Relaxed crystal structures

CaRuO4 (P-1), relaxed in HSE06:
{"group": "P-1", "cell": {"a": 5.048, "b": 5.372, "c": 6.463, "alpha": 110.41, "beta": 105.93, "gamma": 93.05}, "sites": [["Ca", "2i", 0.1043, 0.3448, 0.231], ["Ru", "2i", 0.3904, 0.1414, 0.7129], ["O", "2i", 0.1353, 0.3069, 0.5936], ["O", "2i", 0.2205, 0.0609, 0.8961], ["O", "2i", 0.2994, 0.6494, 0.0941], ["O", "2i", 0.4503, 0.8081, 0.56]]}
